Relaxed point defects in Cu2ZnSiTe4 (I-42m)

Each is one defect in a periodic cell, named by the atoms that it adds and removes. Nearby atoms may have rearranged, and its site needn't be the most stable one. Unless it was free, the lattice is the bulk crystal's, which may come from another functional.

One interstitial Cl atom (ClCu12Si6Te24Zn6, charge -1), relaxed in r2SCAN+rVV10:
49
Lattice="2.9735 -8.9206 -5.9212 2.9735 8.9206 -5.9212 8.9206 -2.9735 5.9212" pbc="T T T"
Cu 5.877 -2.983 -8.859
Cu 5.973 3.02 -8.798
Te 7.409 -4.457 -7.472
Te 7.409 1.411 -7.461
Te 4.493 -1.44 -7.413
Te 4.57 4.571 -7.386
Te 10.494 -1.427 -7.289
Zn 3.01 3.029 -5.955
Si 5.944 -5.864 -5.932
Zn 8.924 -2.974 -5.858
Si 5.949 0.025 -5.908
Zn 8.967 2.898 -5.947
Si 11.915 0.016 -5.814
Te 7.381 -7.215 -4.401
Te 4.478 -4.483 -4.402
Te 7.407 -1.395 -4.368
Te 4.477 1.45 -4.397
Te 7.406 4.299 -4.395
Te 4.323 7.417 -4.385
Te 10.498 -4.486 -4.345
Te 13.409 -1.397 -4.337
Te 10.481 1.476 -4.321
Cu 5.952 -8.914 -3.002
Cu 5.993 -3.003 -3.032
Cu 11.962 -2.947 -2.96
Cu 2.91 0.028 -3.039
Cu 8.953 -5.898 -2.921
Cu 8.942 0.021 -2.925
Cu 5.922 2.908 -2.909
Cu 11.923 2.978 -2.872
Te 4.388 -1.547 -1.761
Te 10.342 -7.503 -1.518
Te 7.482 -4.393 -1.527
Te 10.413 -1.528 -1.55
Te 1.561 1.542 -1.519
Te 7.5 1.533 -1.49
Te 10.353 4.437 -1.528
Zn 5.886 -0.041 -0.079
Zn 11.848 -11.854 -0.018
Zn 11.863 -5.956 0.001
Si 8.988 -2.982 -0.015
Si 8.945 2.995 0.027
Si 3.118 -2.827 0.117
Cl 4.493 -1.475 1.412
Te 10.347 -4.455 1.526
Te 7.643 -1.548 1.515
Te 10.351 1.513 1.546
Cu 5.95 -3.017 2.898
Cu 8.955 0.006 3.012

One interstitial Cl atom (ClCu12Si6Te24Zn6, charge +1), relaxed in r2SCAN+rVV10:
49
Lattice="2.9735 -8.9206 -5.9212 2.9735 8.9206 -5.9212 8.9206 -2.9735 5.9212" pbc="T T T"
Cu 5.932 -2.974 -8.846
Te 10.708 -1.762 -7.489
Te 4.479 -1.423 -7.464
Te 7.339 -4.529 -7.436
Te 4.464 4.436 -7.389
Cl 8.718 0.377 -7.282
Te 6.806 2.023 -7.115
Si 11.886 -0.047 -5.967
Si 5.911 -6.004 -5.934
Zn 8.878 -2.987 -5.929
Zn 14.839 -2.985 -5.878
Si 5.945 5.929 -5.877
Si 5.707 0.079 -5.808
Te 7.473 -7.395 -4.481
Te 4.535 -4.475 -4.429
Te 10.411 -4.507 -4.382
Te 13.265 -1.48 -4.401
Te 7.341 -1.365 -4.441
Te 10.44 1.396 -4.412
Te 4.483 7.357 -4.387
Te 4.308 1.428 -4.203
Te 7.33 4.548 -4.231
Cu 6.446 -9.363 -3.365
Cu 2.823 -5.811 -3.216
Cu 5.972 -2.94 -2.997
Cu 8.919 -0.03 -2.981
Cu 11.92 2.867 -3.003
Cu 8.904 -5.968 -2.949
Cu 11.855 -3.001 -2.95
Cu 5.884 2.934 -2.908
Cu 2.837 -0.098 -2.848
Te 10.339 -7.516 -1.56
Te 7.452 -4.426 -1.57
Te 7.496 1.512 -1.578
Te 4.381 -1.599 -1.541
Te 10.353 -1.546 -1.543
Te 1.439 1.5 -1.502
Te 10.47 4.285 -1.497
Zn 5.961 -0.044 -0.094
Zn 11.877 -5.976 -0.047
Si 8.93 -3.011 -0.032
Si 8.875 2.957 0.012
Zn 11.784 -0.042 0.094
Zn 6.005 -5.751 0.184
Te 10.349 -4.476 1.512
Te 7.517 -1.542 1.465
Te 10.317 1.559 1.58
Cu 6.226 -3.162 2.865
Cu 8.901 -0.021 2.951

One interstitial Cl atom (ClCu32Si16Te64Zn16, atomic moments summing to 0.8 μB), loosely relaxed in r2SCAN+rVV10:
129
Lattice="0 -11.8941 -11.8424 -11.8941 0 -11.8424 11.8941 0 -11.8424" pbc="T T T"
Te 1.452 -10.442 -31.145
Zn 2.944 -8.953 -29.512
Te -1.448 -10.466 -28.088
Te 4.515 -10.488 -28.047
Te 1.41 -7.383 -28.049
Cu -5.929 -8.953 -26.691
Cu -0.005 -8.949 -26.662
Cu 5.944 -8.94 -26.631
Cu 2.957 -5.956 -26.631
Te -1.514 -7.494 -25.26
Te -4.414 -10.371 -25.228
Te 1.519 -10.381 -25.232
Te 7.476 -10.385 -25.216
Te 4.403 -7.496 -25.225
Te 1.511 -4.428 -25.215
Si -2.904 -8.955 -23.716
Si 2.958 -8.939 -23.693
Si 8.914 -8.932 -23.692
Zn -0.022 -5.962 -23.689
Zn 5.937 -5.96 -23.691
Si 2.961 -2.987 -23.689
Si -8.864 -8.863 -23.624
Te -7.515 -10.633 -22.225
Te -1.515 -10.4 -22.156
Te 4.405 -10.375 -22.156
Te 10.323 -10.416 -22.164
Te -4.28 -7.516 -22.204
Te 1.52 -7.495 -22.155
Te 7.473 -7.493 -22.154
Te -1.556 -4.424 -22.159
Te 4.403 -4.429 -22.153
Te 1.477 -1.576 -22.164
Cl -7.484 -7.511 -22.08
Cu -6.029 -8.964 -20.859
Cu -2.998 -11.888 -20.712
Cu 11.809 -8.983 -20.702
Cu -0.005 -8.939 -20.727
Cu 5.938 -8.933 -20.731
Cu 2.963 -5.963 -20.728
Cu -2.966 -5.946 -20.706
Cu -5.945 -2.97 -20.707
Cu -0.029 -3.008 -20.717
Cu 5.942 -2.991 -20.733
Cu 2.907 -0.093 -20.696
Cu -3.003 -0.027 -20.718
Te 1.44 -10.462 -19.295
Te 7.373 -10.467 -19.302
Te -4.552 -10.42 -19.324
Te -1.453 -7.411 -19.305
Te 4.496 -7.404 -19.305
Te 10.428 -7.398 -19.295
Te -4.539 -4.542 -19.287
Te 1.428 -4.526 -19.303
Te 7.389 -4.515 -19.307
Te -1.451 -1.452 -19.31
Te 4.498 -1.474 -19.295
Te -7.378 -7.374 -19.043
Zn -2.995 -8.922 -17.763
Zn 2.969 -8.93 -17.756
Zn 8.903 -8.936 -17.768
Si -0.016 -5.971 -17.772
Si 5.938 -5.957 -17.779
Zn -8.921 -2.996 -17.762
Zn -2.993 -2.993 -17.783
Zn 2.954 -2.993 -17.768
Zn 8.915 -2.983 -17.764
Si -0.005 -0.003 -17.785
Si -5.935 -5.935 -17.634
Te -1.455 -10.466 -16.251
Te 4.497 -10.481 -16.229
Te -4.476 -7.399 -16.166
Te 1.417 -7.4 -16.234
Te 7.388 -7.389 -16.241
Te -7.399 -4.478 -16.164
Te -1.446 -4.512 -16.242
Te 4.508 -4.506 -16.242
Te 10.453 -4.514 -16.236
Te -4.511 -1.448 -16.24
Te 1.431 -1.443 -16.246
Te 7.385 -1.44 -16.242
Cu 2.943 -5.932 -14.855
Cu 0.003 -8.959 -14.811
Cu 8.92 -5.951 -14.815
Cu -2.962 -5.931 -14.79
Cu -5.927 -2.967 -14.791
Cu -0.005 -2.976 -14.823
Cu 5.954 -2.978 -14.818
Cu 11.892 -2.982 -14.811
Cu -2.982 -0.004 -14.818
Cu 2.954 -0.012 -14.815
Te 4.398 -7.497 -13.52
Te 1.545 -10.353 -13.368
Te -1.555 -7.513 -13.422
Te -4.416 -4.42 -13.371
Te 1.531 -4.407 -13.394
Te 7.489 -4.411 -13.396
Te -7.512 -1.565 -13.421
Te -1.543 -1.543 -13.401
Te 4.415 -1.519 -13.414
Te 10.37 -1.529 -13.393
Zn 0.016 -11.879 -11.883
Zn 5.913 -5.986 -11.897
Zn -0.093 -5.907 -11.923
Si 8.923 -2.974 -11.868
Si 2.95 -2.909 -11.873
Zn -5.914 -0.11 -11.916
Zn -0.014 -0.018 -11.858
Si -2.972 -2.975 -11.846
Zn 5.942 -0.02 -11.844
Te 1.274 -7.505 -10.378
Te 4.385 -4.296 -10.359
Te -1.545 -4.411 -10.313
Te -4.409 -1.553 -10.309
Te 7.475 -1.559 -10.314
Te 1.503 -1.518 -10.316
Cu 2.934 -6.016 -9.006
Cu -2.979 -5.956 -8.894
Cu 0.013 -2.999 -8.876
Cu 2.964 -0.009 -8.884
Te 1.473 -4.549 -7.475
Te -1.453 -1.459 -7.472
Te 4.49 -1.457 -7.46
Si -0.005 -5.955 -5.934
Si -5.957 -0.006 -5.937
Si -0.013 -0.016 -5.936
Si 5.926 -0.016 -5.928
Te 1.431 -1.457 -4.406
Cu -2.975 -0.008 -2.97
Cu 2.938 -0.003 -2.964
